Relaxed structures: P42/mnm GeO2(100) on Fm-3m BaS(100)

3 cells of GeO2(100) on 2 of BaS(100), with [010] along [011]; the film is strained by +4.7% and +2.7% in the plane and −3.5% along its normal. The learned potential PET-MAD placed the film on the substrate, for up to three pairs of terminations. DFT then relaxed up to 6 Å on each side of the interface, with the rest of the substrate held and the rest of the film rigid, and the same atoms of each slab alone.

The interface (12 Ba, 24 Ge, 48 O and 12 S atoms), relaxed in r2SCAN+rVV10:
96
Lattice="4.517 0 0 0 9.034 0 0 0 50.4" pbc="T T F"
S 0.002 0.002 7.449
Ba 2.262 2.259 7.443
S 0.002 4.519 7.449
Ba 2.262 6.776 7.443
Ba 0.004 0.004 10.584
S 2.26 2.264 10.575
Ba 0.004 4.521 10.584
S 2.26 6.781 10.575
S 0 0 13.792
Ba 2.259 2.259 13.792
S 0 4.517 13.792
Ba 2.259 6.775 13.792
Ba 0 0 16.986
S 2.259 2.259 16.986
Ba 0 4.517 16.986
S 2.259 6.775 16.986
Ba 2.244 2.238 20.227
S 4.505 4.5 20.181
Ba 2.245 6.773 20.203
S 4.504 9.028 20.235
S 2.241 6.739 23.332
S 2.234 2.247 23.406
Ba 4.472 4.506 23.381
Ba 4.48 8.991 23.516
O 0.278 1.108 26.105
O 0.277 4.198 26.086
O 0.279 7.222 26.12
Ge 0.814 2.657 27.006
Ge 0.816 5.701 27.054
Ge 0.826 8.683 27.12
O 1.883 1.147 27.84
O 1.884 4.177 27.813
O 1.884 7.186 27.859
O 4.044 2.662 28.313
O 4.041 5.681 28.341
O 4.037 8.686 28.377
Ge 3.16 1.164 29.19
Ge 3.162 4.167 29.168
Ge 3.157 7.177 29.207
O 2.315 2.667 30.024
O 2.312 5.67 30.033
O 2.306 8.688 30.042
O 0.06 1.163 30.441
O 0.062 4.167 30.433
O 0.06 7.177 30.446
Ge 0.903 2.662 31.302
Ge 0.903 5.673 31.302
Ge 0.903 8.684 31.302
O 1.743 1.16 32.166
O 1.743 4.172 32.166
O 1.743 7.183 32.166
O 4.001 2.667 32.561
O 4.001 5.678 32.561
O 4.001 8.69 32.561
Ge 3.161 1.155 33.424
Ge 3.161 4.167 33.424
Ge 3.161 7.178 33.424
O 2.322 2.659 34.287
O 2.322 5.67 34.287
O 2.322 8.681 34.287
O 0.062 1.154 34.683
O 0.062 4.165 34.683
O 0.062 7.177 34.683
Ge 0.903 2.662 35.545
Ge 0.903 5.673 35.545
Ge 0.903 8.684 35.545
O 1.743 1.16 36.409
O 1.743 4.172 36.409
O 1.743 7.183 36.409
O 4.001 2.667 36.804
O 4.001 5.678 36.804
O 4.001 8.69 36.804
Ge 3.161 1.155 37.667
Ge 3.161 4.167 37.667
Ge 3.161 7.178 37.667
O 2.323 2.662 38.531
O 2.323 5.673 38.531
O 2.323 8.685 38.531
O 0.063 1.159 38.927
O 0.063 4.17 38.927
O 0.063 7.181 38.927
Ge 0.901 2.662 39.783
Ge 0.901 5.673 39.783
Ge 0.901 8.685 39.783
O 1.785 1.154 40.626
O 1.785 4.165 40.626
O 1.785 7.176 40.626
O 4.149 2.664 41.122
O 4.149 5.675 41.122
O 4.149 8.687 41.122
Ge 3.066 1.139 41.922
Ge 3.066 4.151 41.922
Ge 3.066 7.162 41.922
O 2.583 2.644 42.878
O 2.583 5.655 42.878
O 2.583 8.666 42.878

The strained slab of P42/mnm GeO2(100) alone (24 Ge and 48 O atoms), relaxed in r2SCAN+rVV10:
72
Lattice="4.517 0 0 0 9.034 0 0 0 30.24" pbc="T T F"
O 0.295 1.131 6.728
O 0.296 4.142 6.727
O 0.293 7.153 6.728
Ge 0.778 2.638 7.684
Ge 0.779 5.65 7.682
Ge 0.778 8.66 7.683
O 1.861 1.151 8.484
O 1.862 4.164 8.483
O 1.862 7.174 8.482
O 4.015 2.654 8.979
O 4.016 5.664 8.979
O 4.016 8.676 8.979
Ge 3.131 1.15 9.822
Ge 3.131 4.161 9.821
Ge 3.132 7.173 9.821
O 2.295 2.659 10.678
O 2.296 5.669 10.678
O 2.294 8.68 10.677
O 0.039 1.15 11.073
O 0.038 4.161 11.074
O 0.039 7.173 11.074
Ge 0.877 2.655 11.936
Ge 0.877 5.666 11.936
Ge 0.877 8.677 11.936
O 1.717 1.153 12.8
O 1.717 4.165 12.8
O 1.717 7.176 12.8
O 3.975 2.66 13.196
O 3.975 5.671 13.196
O 3.975 8.682 13.196
Ge 3.135 1.148 14.058
Ge 3.135 4.16 14.058
Ge 3.135 7.171 14.058
O 2.296 2.652 14.922
O 2.296 5.663 14.922
O 2.296 8.674 14.922
O 0.036 1.147 15.318
O 0.036 4.158 15.318
O 0.036 7.17 15.318
Ge 0.877 2.655 16.18
Ge 0.877 5.666 16.18
Ge 0.877 8.677 16.18
O 1.717 1.153 17.044
O 1.717 4.165 17.044
O 1.717 7.176 17.044
O 3.975 2.66 17.439
O 3.975 5.671 17.439
O 3.975 8.682 17.439
Ge 3.135 1.148 18.302
Ge 3.135 4.16 18.302
Ge 3.135 7.171 18.302
O 2.297 2.655 19.166
O 2.297 5.666 19.166
O 2.297 8.678 19.166
O 0.037 1.152 19.562
O 0.037 4.163 19.562
O 0.037 7.174 19.562
Ge 0.875 2.655 20.418
Ge 0.875 5.666 20.418
Ge 0.875 8.678 20.418
O 1.759 1.147 21.261
O 1.759 4.158 21.261
O 1.759 7.169 21.261
O 4.123 2.657 21.756
O 4.123 5.668 21.756
O 4.123 8.68 21.756
Ge 3.04 1.132 22.557
Ge 3.04 4.143 22.557
Ge 3.04 7.155 22.557
O 2.557 2.637 23.513
O 2.557 5.648 23.513
O 2.557 8.659 23.513
